Relaxed surfaces of La4CoSn (C2/m)

Miller indices refer to the conventional cell with roughly a = 16.9 Å, b = 6.9 Å, c = 6.0 Å, beta = 108.8°. A slab's termination, or an adsorbate's site, needn't be the most stable one. Unless it was free, the lattice is the bulk crystal's, which may come from another functional.

A (110) slab (4 Co, 16 La and 4 Sn atoms), relaxed in PBEsol:
24
Lattice="5.9798 0 0 -2.7861 8.7736 0 0 0 26.958" pbc="T T F"
La 3.016 2.54 7.96
La -0.016 0.512 8.593
Sn 3.108 5.809 8.648
La 0.147 4.277 9.066
La 0.168 7.542 9.287
Co 1.849 1.785 10.013
Co 4.101 0.885 10.357
La 3.032 3.793 11.379
La 3.09 7.273 11.643
La 0.002 2.076 11.878
Sn 0.103 5.599 12.197
La 2.962 0.278 12.629
La 3.018 5.355 14.329
Sn 5.876 0.033 14.761
La -0.002 3.557 15.08
La 0.104 7.133 15.315
La 2.948 1.84 15.579
Co 1.879 4.747 16.601
Co 4.131 3.848 16.945
La 3.026 6.864 17.671
La -0.147 1.356 17.892
Sn 0.086 8.597 18.31
La 0.016 5.121 18.365
La 2.964 3.093 18.998

A (401) slab (8 Co, 32 La and 8 Sn atoms), relaxed in PBEsol:
48
Lattice="7.0299 0 0 -3.5149 17.1536 0 0 0 24.8575" pbc="T T F"
La 1.677 7.014 7.914
La 5.353 7.014 7.914
La -1.736 10.816 8.134
La 1.736 10.816 8.134
Co 3.515 12.794 8.164
Sn 3.515 0.279 8.342
La 0 0.566 8.288
La 3.515 3.728 8.273
La -1.734 14.438 8.393
La 1.734 14.438 8.393
Sn 0 3.937 8.473
Co 3.515 9.211 9.394
Co 3.515 6.75 9.538
La 1.742 1.747 10.823
La 5.288 1.747 10.823
Sn 0 12.155 10.829
La 1.67 5.417 11.002
La 5.36 5.417 11.002
La 3.515 12.295 10.954
La 0 15.59 11.122
Sn 3.515 15.722 11.077
La -1.717 9.003 11.2
La 1.717 9.003 11.2
Co 3.515 3.908 12.132
Co 3.515 1.375 12.725
La 3.515 6.846 13.735
La -1.798 13.433 13.657
La 1.798 13.433 13.657
Sn 0 6.714 13.781
La 0 10.141 13.904
La -1.845 17.019 13.855
La 1.845 17.019 13.855
La 1.742 3.535 14.034
La 5.288 3.535 14.034
Sn 3.515 10.281 14.028
Co 0 15.686 15.32
Co 0 13.225 15.464
Sn 0 1.345 16.384
Sn 3.515 5.004 16.516
La 1.781 7.998 16.464
La 5.249 7.998 16.464
La 3.515 1.555 16.584
La 0 4.717 16.57
Co 0 9.642 16.694
La -1.779 11.62 16.724
La 1.779 11.62 16.724
La -1.838 15.422 16.944
La 1.838 15.422 16.944

A (010) slab (6 Co, 24 La and 6 Sn atoms), relaxed in PBEsol:
36
Lattice="5.9798 0 0 0.4076 16.0776 0 0 0 26.3311" pbc="T T F"
La 0 0 7.808
La 3.071 1.982 7.969
La 3.316 14.096 7.969
Co 1.853 0.489 9.581
Co 4.535 15.589 9.581
La 0.146 3.217 9.712
La 6.242 12.86 9.712
Sn 3.12 4.776 9.872
Sn 3.267 11.302 9.872
La 0.2 6.035 11.321
La 3.194 8.039 11.313
La 6.188 10.043 11.321
La 0 0 11.397
La 3.044 1.84 11.566
La 3.344 14.238 11.566
Sn 0.109 3.094 13.166
La 3.069 4.913 13.166
Co 1.327 7.596 13.166
Co 5.06 8.481 13.166
La 3.318 11.164 13.166
Sn 6.278 12.984 13.166
La 3.044 1.84 14.765
La 3.344 14.238 14.765
La 0 0 14.934
La 0.2 6.035 15.01
La 3.194 8.039 15.018
La 6.188 10.043 15.01
Sn 3.12 4.776 16.459
Sn 3.267 11.302 16.459
La 0.146 3.217 16.62
La 6.242 12.86 16.62
Co 1.853 0.489 16.75
Co 4.535 15.589 16.75
La 3.071 1.982 18.362
La 3.316 14.096 18.362
La 0 0 18.523

A (11-1) slab (6 Co, 24 La and 6 Sn atoms), relaxed in PBEsol:
36
Lattice="9.2054 0 0 -4.7113 8.061 0 0 0 29.2622" pbc="T T F"
La -1.579 4.05 8.186
La 4.065 4.076 8.773
La 0.621 1.287 8.878
Co 0.997 3.587 9.005
La 1.044 6.348 9.039
Sn 6.57 1.623 10.152
Sn -2.063 6.571 10.202
Co 2.759 4.37 10.714
La 3.859 6.926 11.121
La 3.331 1.758 11.256
La -0.16 3.729 11.421
La 5.872 4.199 12.283
La 0.441 7.361 12.459
La 7.797 1.518 13.44
La 2.433 4.503 13.416
La -2.822 7.75 13.467
Co 3.338 7.003 13.712
Sn 4.487 1.889 14.575
Sn -0.867 4.964 14.687
Co -4.429 7.912 15.55
La 1.187 2.351 15.847
La 5.028 5.335 15.822
La 1.731 7.165 15.795
La -1.533 7.554 16.803
La 6.953 2.655 16.979
La 3.78 3.125 17.841
La 0.289 5.096 18.006
La 4.254 7.989 18.141
Co 0.861 2.484 18.548
Sn 5.683 0.283 19.06
Sn -2.95 5.231 19.11
La 2.576 0.506 20.223
Co 2.622 3.267 20.257
La 2.999 5.567 20.384
La -0.445 2.778 20.489
La 5.199 2.803 21.076
